Relaxed point defects in Ga2SbAs (I-42d)

Each is one defect in a periodic cell, named by the atoms that it adds and removes. Nearby atoms may have rearranged, and its site needn't be the most stable one. Unless it was free, the lattice is the bulk crystal's, which may come from another functional.

One As vacancy (As11Ga24Sb12, charge -3), loosely relaxed in r2SCAN+rVV10:
47
Lattice="2.9398 -8.8193 -5.8584 2.9398 8.8193 -5.8584 8.8193 -2.9398 5.8584" pbc="T T T"
Sb 5.877 0.013 -11.689
Sb 5.945 -2.862 -8.727
Sb 5.835 2.816 -8.63
Ga 4.389 -4.455 -7.297
Ga 7.05 -0.779 -7.164
Ga 4.767 0.679 -7.047
Sb 8.694 -2.779 -5.963
As 5.873 -5.833 -5.87
Sb 3.09 2.769 -5.894
Sb 8.739 2.867 -5.789
As 5.892 5.843 -5.849
Sb 3.011 -2.862 -5.716
Ga 4.782 -0.922 -4.686
Ga 6.906 0.941 -4.739
Ga 4.567 -7.285 -4.365
Ga 13.069 -4.463 -4.379
Ga 7.179 -4.3 -4.422
Ga 10.429 -1.511 -4.384
Ga 4.542 4.364 -4.355
Sb 8.789 -5.822 -2.952
As 5.815 -2.808 -3.021
Sb 8.817 0.013 -2.978
As 5.933 2.815 -3.029
As 5.885 -8.804 -2.94
As 11.8 -2.97 -2.912
Sb 2.918 -0.009 -2.934
As 11.771 2.915 -2.9
Ga 10.289 -10.126 -1.45
Ga 7.329 -7.445 -1.467
Ga 4.465 -4.262 -1.508
Ga 7.372 -1.642 -1.508
Ga 10.326 1.523 -1.459
Ga 4.383 1.65 -1.499
Ga 7.265 4.247 -1.521
Ga 10.325 -4.3 -1.443
Ga 1.479 -1.612 -1.429
As 8.817 -8.801 0.015
As 8.835 -2.943 0.008
Sb 5.873 -0.003 -0.038
As 8.809 2.924 -0.026
Ga 7.492 -4.453 1.441
Ga 10.196 -7.39 1.521
Ga 4.265 -1.467 1.457
Ga 10.15 -1.428 1.49
Ga 7.449 1.49 1.454
Sb 5.889 -2.947 2.929
As 8.802 0.061 2.941

One As vacancy (As11Ga24Sb12, charge +1), loosely relaxed in r2SCAN+rVV10:
47
Lattice="2.9398 -8.8193 -5.8584 2.9398 8.8193 -5.8584 8.8193 -2.9398 5.8584" pbc="T T T"
Sb 5.869 -2.932 -8.789
As 8.8 0.016 -8.774
Sb 5.886 2.886 -8.758
Ga 4.414 -4.551 -7.32
Ga 7.216 -1.201 -7.303
Ga 4.675 1.094 -7.163
As 5.893 -5.853 -5.852
Sb 8.782 -2.87 -5.862
Sb 3.004 2.85 -5.898
Sb 8.713 2.892 -5.888
Sb 3.017 -2.892 -5.829
Ga 4.677 -1.264 -4.464
Ga 7.051 1.321 -4.454
Ga 4.579 -7.331 -4.402
Ga 7.222 -4.384 -4.387
Ga 13.084 -4.406 -4.406
Ga 10.486 -1.466 -4.381
Ga 4.548 4.405 -4.429
As 5.891 -2.879 -2.971
As 5.824 2.92 -2.955
Sb 8.825 -5.87 -2.922
As 11.828 -2.947 -2.861
Sb 2.94 0.036 -2.938
Sb 8.797 -0.05 -2.941
As 11.745 2.935 -2.942
Ga 10.296 -10.133 -1.476
Ga 7.339 -7.477 -1.463
Ga 10.305 -4.273 -1.453
Ga 4.381 -4.225 -1.527
Ga 1.458 -1.614 -1.479
Ga 10.282 1.599 -1.497
Ga 7.338 4.25 -1.515
Ga 7.341 -1.636 -1.433
Ga 4.394 1.62 -1.439
As 8.838 -8.797 -0.01
As 8.809 -2.975 0.009
As 2.928 -2.927 -0.024
Sb 0.01 0.023 -0.017
Sb 5.865 0.001 0.015
As 8.804 2.933 -0.001
Ga 10.154 -7.349 1.496
Ga 7.442 -4.445 1.454
Ga 4.24 -1.482 1.47
Ga 10.132 -1.463 1.46
Ga 7.484 1.472 1.473
Sb 5.871 -2.934 2.922
As 8.823 0.018 2.923

One As vacancy (As11Ga24Sb12, charge -1), relaxed in r2SCAN+rVV10:
47
Lattice="2.9398 -8.8193 -5.8584 2.9398 8.8193 -5.8584 8.8193 -2.9398 5.8584" pbc="T T T"
Sb 5.878 -2.964 -8.878
Ga 6.943 -0.97 -7.436
Ga 4.827 0.916 -7.395
Ga 4.416 -4.467 -7.303
Sb 8.66 -2.721 -5.974
Sb 3.113 2.682 -5.949
As 5.864 5.84 -5.872
As 5.903 -5.786 -5.84
Sb 3.178 -2.7 -5.768
Sb 8.58 2.712 -5.775
Ga 10.453 -1.43 -4.467
Ga 4.586 -7.284 -4.436
Ga 13.035 -4.454 -4.441
Ga 7.244 -4.288 -4.382
Ga 4.544 4.319 -4.438
Ga 4.949 -1.004 -4.292
Ga 6.793 0.983 -4.31
As 5.843 -8.804 -2.975
Sb 2.94 -5.882 -2.959
As 11.776 -2.934 -2.985
Sb 8.821 -5.829 -2.914
As 5.893 -2.899 -2.872
Sb 8.833 -0.067 -2.895
Sb 2.941 0.029 -2.853
As 5.858 2.893 -2.931
As 11.753 2.91 -2.913
Sb 8.795 5.885 -2.936
Ga 10.303 -10.123 -1.495
Ga 7.287 -7.458 -1.486
Ga 4.416 -4.306 -1.46
Ga 10.348 1.503 -1.454
Ga 7.28 4.294 -1.483
Ga 10.349 -4.246 -1.442
Ga 7.401 -1.68 -1.385
Ga 1.458 -1.618 -1.447
Ga 4.384 1.671 -1.406
As 8.862 -8.732 -0.05
Sb 11.747 -11.741 -0.003
Sb 5.875 -0.001 0.006
As 8.789 2.902 -0.049
As 8.808 -3.035 0.084
Ga 10.239 -7.243 1.431
Ga 4.229 -1.483 1.445
Ga 7.376 -4.54 1.479
Ga 10.17 -1.486 1.488
Ga 7.47 1.478 1.483
As 8.849 0.043 2.93

One As vacancy (As11Ga24Sb12, charge -2, atomic moments summing to 0.6 μB), loosely relaxed in r2SCAN+rVV10:
47
Lattice="2.9398 -8.8193 -5.8584 2.9398 8.8193 -5.8584 8.8193 -2.9398 5.8584" pbc="T T T"
Sb 5.894 -2.935 -8.822
Sb 5.864 2.887 -8.727
Ga 4.392 -4.467 -7.293
Ga 6.974 -0.937 -7.331
Ga 4.847 0.824 -7.223
As 5.883 -5.817 -5.856
Sb 14.687 -2.931 -5.852
Sb 8.668 -2.749 -5.944
Sb 3.116 2.723 -5.92
As 5.879 5.845 -5.864
Sb 8.673 2.793 -5.782
Sb 3.084 -2.784 -5.738
Ga 4.911 -0.965 -4.522
Ga 6.829 1.02 -4.518
Ga 4.566 -7.291 -4.407
Ga 13.041 -4.453 -4.412
Ga 7.202 -4.307 -4.391
Ga 10.441 -1.467 -4.409
Ga 4.559 4.342 -4.397
As 5.846 -8.812 -2.954
As 5.902 2.875 -2.953
Sb 8.802 -5.831 -2.924
As 5.851 -2.853 -2.946
As 11.8 -2.945 -2.93
Sb 2.948 0.003 -2.91
Sb 8.81 -0.018 -2.936
As 11.761 2.912 -2.908
Ga 10.296 -10.129 -1.48
Ga 7.302 -7.465 -1.475
Ga 4.452 -4.281 -1.476
Ga 10.336 1.512 -1.459
Ga 4.383 1.658 -1.452
Ga 7.278 4.293 -1.485
Ga 10.336 -4.268 -1.438
Ga 7.382 -1.66 -1.447
Ga 1.474 -1.613 -1.449
As 8.833 -8.781 -0.021
As 8.823 -2.977 0.047
Sb 5.869 -0.003 -0.01
As 8.794 2.914 -0.034
Ga 10.206 -7.324 1.469
Ga 7.44 -4.494 1.452
Ga 4.243 -1.478 1.454
Ga 10.169 -1.454 1.49
Ga 7.454 1.485 1.471
Sb 5.873 -2.942 2.921
As 8.825 0.051 2.933

One As vacancy (As11Ga24Sb12, charge -4, atomic moments summing to 0.6 μB), relaxed in r2SCAN+rVV10:
47
Lattice="2.9398 -8.8193 -5.8584 2.9398 8.8193 -5.8584 8.8193 -2.9398 5.8584" pbc="T T T"
Sb 5.89 0 -11.693
As 8.781 -0.032 -8.755
Sb 5.929 -2.856 -8.707
Sb 5.831 2.851 -8.651
Ga 4.378 -4.473 -7.3
Ga 6.983 -0.858 -7.031
Ga 4.806 0.824 -6.938
As 5.86 -5.86 -5.865
Sb 8.717 -2.833 -5.938
Sb 3.039 2.864 -5.909
As 5.905 5.855 -5.852
As 11.744 -0.01 -5.843
Sb 8.761 2.854 -5.771
Sb 3.002 -2.869 -5.728
Ga 4.923 -1.024 -4.767
Ga 6.789 1.008 -4.818
Ga 13.061 -4.438 -4.354
Ga 7.191 -4.35 -4.403
Ga 10.41 -1.527 -4.362
Ga 4.562 -7.309 -4.337
Ga 4.526 4.403 -4.344
As 5.827 -2.865 -2.996
Sb 2.986 -0.042 -3.007
Sb 8.757 0.049 -3.035
As 5.924 2.85 -3.02
Sb 8.806 -5.857 -2.935
As 11.837 -2.91 -2.878
As 11.769 2.932 -2.913
Ga 10.288 -10.144 -1.451
Ga 7.317 -7.478 -1.467
Ga 4.483 -4.291 -1.482
Ga 10.351 -4.285 -1.464
Ga 1.513 -1.596 -1.464
Ga 7.378 -1.636 -1.53
Ga 4.376 1.648 -1.521
Ga 10.278 1.554 -1.483
Ga 7.255 4.258 -1.492
Sb 5.874 -0.001 -0.052
As 8.854 -2.925 -0.014
As 8.803 2.946 -0.018
Ga 7.509 -4.438 1.415
Ga 7.459 1.478 1.447
Ga 10.184 -7.383 1.496
Ga 4.263 -1.443 1.467
Ga 10.184 -1.432 1.475
Sb 5.886 -2.956 2.921
As 8.808 0.031 2.933

One Sb vacancy (As12Ga24Sb11, charge +3), relaxed in r2SCAN+rVV10:
47
Lattice="2.9398 -8.8193 -5.8584 2.9398 8.8193 -5.8584 8.8193 -2.9398 5.8584" pbc="T T T"
Sb 5.933 -2.929 -8.793
As 8.845 -0.039 -8.775
Sb 5.825 2.924 -8.775
Ga 4.389 -4.51 -7.309
Ga 7.329 -1.288 -7.285
Ga 4.409 1.285 -7.281
As 5.907 -5.848 -5.92
Sb 8.798 -2.935 -5.869
Sb 8.818 2.934 -5.853
As 5.875 0.007 -5.828
As 11.74 0.004 -5.817
As 5.898 5.846 -5.808
Ga 7.198 -4.386 -4.381
Ga 4.552 -1.473 -4.381
Ga 10.391 -1.487 -4.402
Ga 7.214 1.469 -4.382
Ga 4.544 4.358 -4.396
Ga 4.835 -7.077 -4.153
Ga 12.819 -4.674 -4.169
Sb 8.822 -5.866 -2.945
As 5.874 -2.929 -2.93
As 11.747 -2.911 -2.935
Sb 8.823 -0.005 -2.938
Sb 2.93 0.062 -2.931
As 5.883 2.931 -2.942
As 11.738 2.917 -2.943
Sb 8.821 5.816 -2.939
Ga 10.028 -9.886 -1.718
Ga 1.739 -1.872 -1.7
Ga 7.357 -7.468 -1.467
Ga 4.435 -4.277 -1.482
Ga 10.275 -4.259 -1.466
Ga 7.352 -1.615 -1.479
Ga 4.452 1.617 -1.458
Ga 10.309 1.569 -1.466
Ga 7.289 4.273 -1.461
As 8.808 2.927 -0.081
Sb 11.756 -5.847 -0.005
As 8.814 -2.935 -0.028
Sb 5.897 0.002 -0.019
Sb 11.756 -0.021 0
Ga 10.169 -7.33 1.433
Ga 7.527 -4.406 1.425
Ga 10.107 -1.479 1.434
Ga 4.304 -1.45 1.443
Ga 7.48 1.487 1.45
As 8.848 0.025 2.912

One Sb vacancy (As12Ga24Sb11, charge -3), loosely relaxed in r2SCAN+rVV10:
47
Lattice="2.9398 -8.8193 -5.8584 2.9398 8.8193 -5.8584 8.8193 -2.9398 5.8584" pbc="T T T"
Sb 5.814 -2.818 -8.919
Ga 4.339 -4.517 -7.486
Ga 7.338 -1.28 -7.402
Ga 4.376 1.363 -7.405
As 5.831 -5.805 -5.937
Sb 8.798 -2.902 -5.91
As 5.846 0.032 -5.922
Ga 3.014 8.671 -5.746
Ga 4.436 -7.361 -4.574
Ga 12.995 -4.225 -4.584
Ga 10.407 -1.338 -4.467
Ga 4.509 4.481 -4.459
Ga 7.186 -4.39 -4.445
Ga 4.513 -1.444 -4.446
Ga 7.153 1.532 -4.444
As 5.869 -8.751 -2.992
Sb 8.804 -5.878 -2.968
Sb 2.919 -5.834 -3.007
As 5.857 -2.913 -2.972
As 11.667 -2.887 -2.979
Sb 2.901 0.025 -2.984
Sb 8.754 0.056 -2.96
As 5.82 2.994 -2.974
Ga 7.36 4.333 -1.571
Ga 4.378 -4.248 -1.497
Ga 10.227 -4.218 -1.486
Ga 7.301 -1.57 -1.468
Ga 4.36 1.645 -1.494
Ga 10.251 1.692 -1.511
Ga 7.407 -7.548 -1.432
Ga 1.355 -1.503 -1.447
As 8.956 -8.969 -0.138
Sb 11.713 -5.863 -0.051
Sb 11.73 0.044 -0.07
Sb 5.883 -5.847 -0.036
As 2.946 -2.874 -0.022
As 8.77 -2.9 -0.004
Sb 5.827 0.031 0.012
As 8.738 2.947 -0.025
Ga 10.02 -7.368 1.384
Ga 7.382 -4.312 1.535
Ga 10.09 -1.36 1.459
Ga 7.54 1.408 1.504
Ga 4.322 -1.52 1.572
As 8.806 -5.838 2.872
As 8.69 -0.139 3.038
Sb 6.066 -2.739 3.196

One Sb vacancy (As12Ga24Sb11, charge +1), loosely relaxed in r2SCAN+rVV10:
47
Lattice="2.9398 -8.8193 -5.8584 2.9398 8.8193 -5.8584 8.8193 -2.9398 5.8584" pbc="T T T"
Sb 5.939 -2.932 -8.775
Ga 4.428 -4.537 -7.296
Ga 7.375 -1.286 -7.302
Ga 4.465 1.335 -7.329
As 5.823 -5.969 -5.892
Sb 2.939 -2.923 -5.851
Sb 2.98 2.949 -5.88
Sb 8.767 -2.971 -5.846
As 5.884 0.005 -5.835
As 11.733 0.068 -5.782
Ga 4.376 -7.852 -4.928
Ga 7.137 -4.486 -4.391
Ga 4.552 -1.479 -4.376
Ga 10.386 -1.482 -4.406
Ga 7.23 1.473 -4.388
Ga 4.591 4.415 -4.417
Ga 12.844 -4.65 -4.163
Sb 2.984 -6.071 -3.131
As 5.828 -8.857 -3.02
As 5.928 2.974 -2.951
Sb 8.826 -5.881 -2.94
As 5.889 -2.945 -2.942
As 11.741 -2.901 -2.916
Sb 2.965 0.044 -2.909
Sb 8.848 0.026 -2.913
Sb 8.887 5.848 -2.884
Ga 10.116 -9.892 -1.604
Ga 4.386 -4.338 -1.585
Ga 7.295 -7.496 -1.541
Ga 7.354 -1.607 -1.464
Ga 10.375 1.649 -1.489
Ga 4.442 1.682 -1.508
Ga 10.274 -4.262 -1.447
Ga 7.331 4.301 -1.447
Ga 1.507 -1.208 -1.087
As 8.819 2.919 -0.057
Sb 5.888 -5.86 0.002
As 2.956 -2.933 -0.014
As 8.822 -2.926 -0.002
Sb 5.863 0.007 -0.027
Ga 10.184 -1.481 1.443
Ga 7.575 -4.436 1.495
Ga 4.309 -1.506 1.488
Ga 7.474 1.456 1.453
Ga 10.184 -7.278 1.58
As 8.873 0.017 2.915
As 8.951 -5.693 3.123

One Sb vacancy (As12Ga24Sb11, charge -1), loosely relaxed in r2SCAN+rVV10:
47
Lattice="2.9398 -8.8193 -5.8584 2.9398 8.8193 -5.8584 8.8193 -2.9398 5.8584" pbc="T T T"
Sb 5.797 -2.747 -9.025
Ga 4.408 -4.478 -7.464
Ga 7.312 -1.335 -7.393
Ga 4.377 1.308 -7.381
As 5.863 -5.839 -5.964
Sb 8.809 -2.942 -5.913
As 5.845 -0.015 -5.878
As 11.76 0.027 -5.754
Ga 4.463 -7.735 -4.963
Ga 13.215 -3.971 -4.957
Ga 7.207 -4.439 -4.443
Ga 4.543 -1.495 -4.38
Ga 10.377 -1.451 -4.358
Ga 7.187 1.459 -4.428
Ga 4.526 4.449 -4.403
Sb 2.991 -6.066 -3.114
As 5.83 -8.798 -2.996
As 11.782 -2.967 -3.034
As 5.869 2.947 -2.977
Sb 8.829 -5.894 -2.939
As 5.903 -2.96 -2.943
Sb 2.933 0.003 -2.881
Sb 8.784 0.028 -2.899
Sb 8.871 5.834 -2.838
Ga 4.396 -4.352 -1.572
Ga 7.349 -7.525 -1.499
Ga 10.306 -4.249 -1.496
Ga 4.426 1.656 -1.502
Ga 10.295 1.663 -1.464
Ga 7.338 4.186 -1.464
Ga 7.329 -1.615 -1.422
Ga 10.31 -10.513 -1.001
Ga 1.455 -1.132 -0.935
Sb 5.915 -5.877 0.031
Sb 11.753 -5.876 -0.015
As 2.956 -2.936 0.017
As 8.835 -2.941 0.005
Sb 5.851 0.003 0.036
Sb 11.756 -0.001 -0.015
As 8.826 2.923 0.044
Ga 7.571 -4.43 1.542
Ga 10.14 -1.462 1.513
Ga 10.163 -7.282 1.587
Ga 4.288 -1.511 1.55
Ga 7.516 1.382 1.553
As 8.76 -0.185 3.128
As 8.945 -5.691 3.182

One Sb vacancy (As12Ga24Sb11, charge -2, atomic moments summing to 0.6 μB), loosely relaxed in r2SCAN+rVV10:
47
Lattice="2.9398 -8.8193 -5.8584 2.9398 8.8193 -5.8584 8.8193 -2.9398 5.8584" pbc="T T T"
Sb 5.811 -2.815 -8.922
Ga 4.347 -4.514 -7.492
Ga 7.324 -1.274 -7.409
Ga 4.371 1.359 -7.401
As 5.84 -5.788 -5.944
Sb 8.786 -2.899 -5.932
As 5.839 0.036 -5.914
Ga 2.999 8.686 -5.757
Ga 4.456 -7.346 -4.607
Ga 12.992 -4.253 -4.598
Ga 7.183 -4.374 -4.454
Ga 10.394 -1.368 -4.48
Ga 4.511 -1.439 -4.443
Ga 7.158 1.526 -4.445
Ga 4.511 4.468 -4.441
As 5.847 -8.748 -3.009
Sb 2.917 -5.851 -3.009
Sb 8.79 -5.865 -2.978
As 5.855 -2.902 -2.969
As 11.675 -2.885 -2.992
Sb 2.9 0.039 -2.96
Sb 8.764 0.049 -2.962
As 5.83 2.987 -2.965
Ga 7.366 4.317 -1.564
Ga 7.363 -7.516 -1.473
Ga 4.371 -4.236 -1.514
Ga 10.23 -4.218 -1.502
Ga 7.309 -1.571 -1.471
Ga 4.379 1.644 -1.478
Ga 10.255 1.673 -1.505
Ga 1.399 -1.536 -1.443
As 8.886 -8.934 -0.15
Sb 11.721 -5.848 -0.06
Sb 11.73 0.041 -0.053
Sb 5.874 -5.83 -0.024
As 2.956 -2.883 0.015
As 8.776 -2.897 0
Sb 5.835 0.023 0.019
As 8.732 2.927 -0.019
Ga 10.052 -7.371 1.354
Ga 7.405 -4.311 1.532
Ga 10.087 -1.362 1.468
Ga 7.532 1.396 1.519
Ga 4.335 -1.513 1.588
As 8.815 -5.844 2.89
As 8.682 -0.139 3.064
Sb 6.076 -2.743 3.227

One Sb vacancy (As12Ga24Sb11, charge -4, atomic moments summing to 0.5 μB), loosely relaxed in r2SCAN+rVV10:
47
Lattice="2.9398 -8.8193 -5.8584 2.9398 8.8193 -5.8584 8.8193 -2.9398 5.8584" pbc="T T T"
Sb 5.807 -2.825 -8.911
Ga 4.374 -4.545 -7.475
Ga 7.35 -1.285 -7.416
Ga 4.379 1.368 -7.416
As 5.833 -5.839 -5.911
Sb 8.811 -2.901 -5.904
As 5.847 0.023 -5.925
Ga 4.335 -7.473 -4.692
Ga 13.123 -4.172 -4.647
Ga 10.425 -1.343 -4.455
Ga 4.523 4.487 -4.451
Ga 7.201 -4.411 -4.441
Ga 4.51 -1.446 -4.432
Ga 7.156 1.521 -4.437
As 5.848 -8.736 -3.01
Sb 2.944 -5.865 -3.044
As 5.858 -2.931 -2.963
As 11.698 -2.91 -2.994
As 5.84 2.995 -2.963
Sb 8.809 -5.903 -2.949
Sb 2.893 -0.002 -2.943
Sb 8.75 0.031 -2.939
Ga 7.402 4.348 -1.57
Ga 4.342 -4.252 -1.491
Ga 10.25 -4.227 -1.489
Ga 4.378 1.638 -1.48
Ga 10.252 1.688 -1.508
Ga 7.355 -7.545 -1.409
Ga 7.288 -1.583 -1.435
Ga 1.281 -1.468 -1.352
As 8.926 -8.944 -0.141
Sb 11.736 0.032 -0.057
Sb 11.722 -5.896 -0.044
Sb 5.871 -5.819 -0.016
As 2.944 -2.861 -0.018
As 8.788 -2.913 0.01
As 8.769 2.974 -0.019
Sb 5.829 0.027 0.057
Ga 10.017 -7.391 1.398
Ga 10.105 -1.371 1.491
Ga 7.582 1.42 1.503
Ga 7.396 -4.319 1.56
Ga 4.334 -1.547 1.629
As 8.824 -5.846 2.884
As 8.692 -0.14 3.053
Sb 6.155 -2.717 3.252
Ga 8.592 -2.789 5.563

One Ga vacancy (As12Ga23Sb12, charge -3), loosely relaxed in r2SCAN+rVV10:
47
Lattice="2.9398 -8.8193 -5.8584 2.9398 8.8193 -5.8584 8.8193 -2.9398 5.8584" pbc="T T T"
Sb 5.867 -2.922 -8.791
Ga 7.431 -1.307 -7.369
Ga 4.487 1.4 -7.418
Ga 4.482 -4.58 -7.284
Sb 8.811 -2.968 -5.853
As 5.887 -0.005 -5.898
Sb 2.962 2.928 -5.88
As 5.715 -6.025 -5.754
Sb 3.156 -8.614 -5.584
Ga 7.124 -4.481 -4.469
Ga 13.142 -4.348 -4.476
Ga 4.547 -1.455 -4.406
Ga 10.45 -1.486 -4.403
Ga 7.205 1.472 -4.423
Ga 4.553 4.436 -4.397
Sb 3.106 -6.028 -3.181
As 5.746 -8.712 -3.049
Sb 8.781 -5.897 -2.934
As 5.864 -2.962 -2.949
As 11.775 -2.951 -2.934
Sb 2.936 -0.007 -2.905
Sb 8.81 -0.013 -2.939
As 5.879 2.934 -2.944
Ga 7.302 -7.615 -1.509
Ga 4.307 -4.325 -1.548
Ga 10.286 -4.281 -1.481
Ga 7.312 -1.624 -1.463
Ga 10.286 1.613 -1.466
Ga 7.358 4.26 -1.475
Ga 10.383 -10.214 -1.353
Ga 4.346 1.703 -1.421
Ga 1.386 -1.532 -1.339
Sb 5.88 -5.886 -0.056
As 8.841 -8.816 0.009
Sb 11.745 -5.894 0.002
As 2.953 -2.933 -0.007
As 8.814 -2.946 -0.008
Sb 5.845 0.007 -0.001
As 8.821 2.932 0.005
Ga 7.462 -4.42 1.461
Ga 10.15 -1.47 1.475
Ga 4.215 -1.436 1.55
Ga 7.486 1.454 1.481
Ga 10.167 -7.38 1.566
As 8.811 -5.84 2.958
Sb 5.909 -2.916 2.96
As 8.83 0 2.951

One Ga vacancy (As12Ga23Sb12, charge -2, atomic moments summing to 0.6 μB), loosely relaxed in r2SCAN+rVV10:
47
Lattice="2.9398 -8.8193 -5.8584 2.9398 8.8193 -5.8584 8.8193 -2.9398 5.8584" pbc="T T T"
Sb 5.868 -2.921 -8.79
Ga 7.422 -1.311 -7.362
Ga 4.472 1.356 -7.401
Ga 4.491 -4.582 -7.287
Sb 8.816 -2.968 -5.854
As 5.881 -0.019 -5.877
Sb 2.971 2.938 -5.884
As 5.694 -6.029 -5.723
Sb 3.137 -8.601 -5.573
Ga 7.131 -4.48 -4.479
Ga 13.135 -4.354 -4.478
Ga 4.542 -1.463 -4.392
Ga 10.446 -1.488 -4.403
Ga 7.196 1.467 -4.415
Ga 4.557 4.432 -4.394
Sb 3.078 -6.049 -3.154
As 5.752 -8.705 -3.012
Sb 8.784 -5.892 -2.935
As 5.875 -2.961 -2.948
As 11.765 -2.962 -2.935
Sb 2.93 0.004 -2.899
Sb 8.808 -0.012 -2.937
As 5.869 2.931 -2.935
Ga 4.343 -4.331 -1.553
Ga 7.311 -7.589 -1.499
Ga 10.275 -4.276 -1.485
Ga 7.315 -1.621 -1.465
Ga 10.286 1.609 -1.471
Ga 7.355 4.259 -1.484
Ga 10.381 -10.211 -1.38
Ga 4.331 1.71 -1.418
Ga 1.396 -1.527 -1.348
As 8.838 -8.829 0.004
Sb 5.881 -5.887 -0.031
Sb 11.757 -5.879 -0.012
As 2.947 -2.942 -0.011
As 8.814 -2.939 -0.005
Sb 5.847 0.024 -0.004
As 8.82 2.935 0.001
Ga 10.176 -7.371 1.501
Ga 7.481 -4.421 1.455
Ga 10.157 -1.464 1.464
Ga 4.216 -1.423 1.515
Ga 7.491 1.461 1.479
As 8.838 0.007 2.948
As 8.83 -5.855 2.965
Sb 5.904 -2.92 2.953

One interstitial As atom (As13Ga24Sb12, charge +1), loosely relaxed in r2SCAN+rVV10:
49
Lattice="2.9398 -8.8193 -5.8584 2.9398 8.8193 -5.8584 8.8193 -2.9398 5.8584" pbc="T T T"
Sb 5.909 -2.965 -8.81
As 8.736 -0.028 -8.787
Ga 4.438 -4.548 -7.339
Ga 7.338 -1.384 -7.293
Ga 4.432 1.29 -7.348
As 5.891 -0.01 -5.873
As 11.741 -0.004 -5.863
Sb 2.978 2.905 -5.897
As 5.818 5.862 -5.878
As 5.866 -5.824 -5.837
Sb 8.836 -2.978 -5.818
Sb 8.725 2.96 -5.815
As 8.955 -6.474 -5.042
Ga 4.553 -7.297 -4.396
Ga 13.231 -4.33 -4.407
Ga 10.438 -1.481 -4.392
Ga 4.455 -1.37 -4.439
Ga 7.147 1.465 -4.364
Ga 4.56 4.37 -4.396
Ga 7.018 -4.217 -4.309
As 11.78 -2.961 -2.981
Sb 8.863 0.049 -2.959
Sb 2.834 0.056 -3.014
Sb 2.933 -5.862 -2.945
As 5.736 -2.732 -2.883
As 5.872 2.923 -2.889
Sb 8.795 5.84 -2.94
Sb 8.395 -5.731 -2.641
Ga 10.535 1.593 -1.647
Ga 10.211 -10.134 -1.504
Ga 10.305 -4.268 -1.524
Ga 4.376 -4.223 -1.472
Ga 1.466 -1.587 -1.491
Ga 7.396 -1.53 -1.479
Ga 4.284 1.63 -1.537
Ga 7.383 4.187 -1.399
Ga 7.157 -7.616 -1.327
As 9.226 3.033 -0.215
Sb 11.78 -5.869 -0.082
As 8.797 -2.939 -0.074
Sb 0.042 0.09 -0.06
Sb 5.638 -0.108 -0.042
Ga 8.157 1.543 1.314
Ga 10.211 -7.344 1.372
Ga 7.488 -4.397 1.421
Ga 10.088 -1.451 1.374
Ga 4.15 -1.56 1.539
As 8.936 -5.834 2.781
As 8.856 -0.029 2.946

One interstitial As atom (As13Ga24Sb12, charge +3), loosely relaxed in r2SCAN+rVV10:
49
Lattice="2.9398 -8.8193 -5.8584 2.9398 8.8193 -5.8584 8.8193 -2.9398 5.8584" pbc="T T T"
Sb 5.873 0.026 -11.692
Sb 5.83 -2.943 -8.731
Ga 4.337 -4.64 -7.282
Ga 7.403 -1.289 -7.341
Ga 4.473 1.328 -7.345
As 5.885 -5.885 -5.861
Sb 8.788 -2.982 -5.864
Sb 2.944 -2.929 -5.869
As 5.876 -0.031 -5.884
As 11.74 -0.011 -5.861
Sb 2.942 2.893 -5.82
As 5.872 5.839 -5.828
Ga 4.61 -7.355 -4.369
Ga 7.176 -4.419 -4.368
Ga 4.583 -1.505 -4.409
Ga 10.385 -1.455 -4.434
Ga 7.191 1.455 -4.443
Ga 4.665 4.286 -4.275
Ga 12.938 -4.23 -4.243
Sb 2.959 -5.895 -2.962
Sb 8.7 -0.098 -2.985
Sb 3.019 0.056 -2.994
As 5.917 -8.811 -2.929
Sb 8.824 -5.87 -2.94
As 5.864 -2.948 -2.911
Sb 8.796 5.836 -2.938
As 11.634 -2.822 -2.821
As 5.95 2.839 -2.837
Ga 1.579 -1.556 -1.555
Ga 10.214 1.488 -1.642
Ga 10.2 -10.178 -1.472
Ga 7.369 -7.487 -1.468
Ga 4.411 -4.304 -1.476
Ga 10.243 -4.282 -1.425
Ga 7.3 -1.663 -1.403
Ga 4.418 1.584 -1.396
Ga 7.376 4.268 -1.444
Sb 5.89 -5.891 -0.002
As 8.802 -2.959 0.021
Sb 5.877 -0.025 0.04
As 8.842 2.934 0.08
As 11.623 2.917 0.117
Ga 10.172 -7.397 1.426
Ga 7.479 -4.419 1.472
Ga 4.258 -1.482 1.497
Ga 10.082 -1.492 1.497
Ga 7.488 1.418 1.529
As 8.866 -5.891 2.896
As 8.78 -0.062 2.975

One interstitial As atom (As13Ga24Sb12, charge -1), loosely relaxed in r2SCAN+rVV10:
49
Lattice="2.9398 -8.8193 -5.8584 2.9398 8.8193 -5.8584 8.8193 -2.9398 5.8584" pbc="T T T"
Sb 5.847 -3 -8.967
Ga 7.348 -1.272 -7.764
Ga 4.199 1.356 -7.668
Ga 4.412 -4.498 -7.367
As 6.313 0.682 -6.849
Sb 8.662 -2.753 -5.951
As 5.861 -5.815 -5.899
Sb 8.731 2.759 -5.765
Sb 3.057 2.86 -5.845
As 6.438 -0.588 -4.834
Ga 4.565 -7.305 -4.456
Ga 10.363 -1.354 -4.545
Ga 13.03 -4.4 -4.45
Ga 7.153 -4.312 -4.421
Ga 4.645 4.366 -4.433
Ga 4.387 -1.517 -4.151
Ga 7.316 1.438 -3.905
As 6.035 -8.813 -3.191
As 11.572 -2.947 -3.153
Sb 2.879 -5.783 -3.106
Sb 8.763 -5.834 -2.989
Sb 2.829 0.079 -2.855
As 5.794 -3.06 -2.802
As 5.903 3.056 -2.818
Sb 9.087 -0.015 -2.704
Ga 10.303 -10.117 -1.538
Ga 7.306 -7.496 -1.539
Ga 10.224 -4.199 -1.536
Ga 7.385 -1.659 -1.522
Ga 4.393 1.686 -1.475
Ga 4.365 -4.435 -1.391
Ga 1.436 -1.611 -1.426
Ga 7.327 4.413 -1.364
Ga 10.486 1.651 -1.326
As 8.838 -8.763 -0.111
Sb 11.785 -5.735 -0.106
Sb 5.949 0.043 -0.139
As 8.826 2.962 -0.071
Sb 11.724 -11.732 -0.009
As 8.78 -2.972 0.017
As 2.965 -2.95 -0.038
Ga 10.157 -7.219 1.302
Ga 4.414 -1.481 1.303
Ga 7.444 -4.489 1.441
Ga 10.104 -1.447 1.431
Ga 7.475 1.528 1.414
As 8.857 -5.868 2.905
Sb 5.899 -2.941 2.891
As 8.812 0.064 2.874
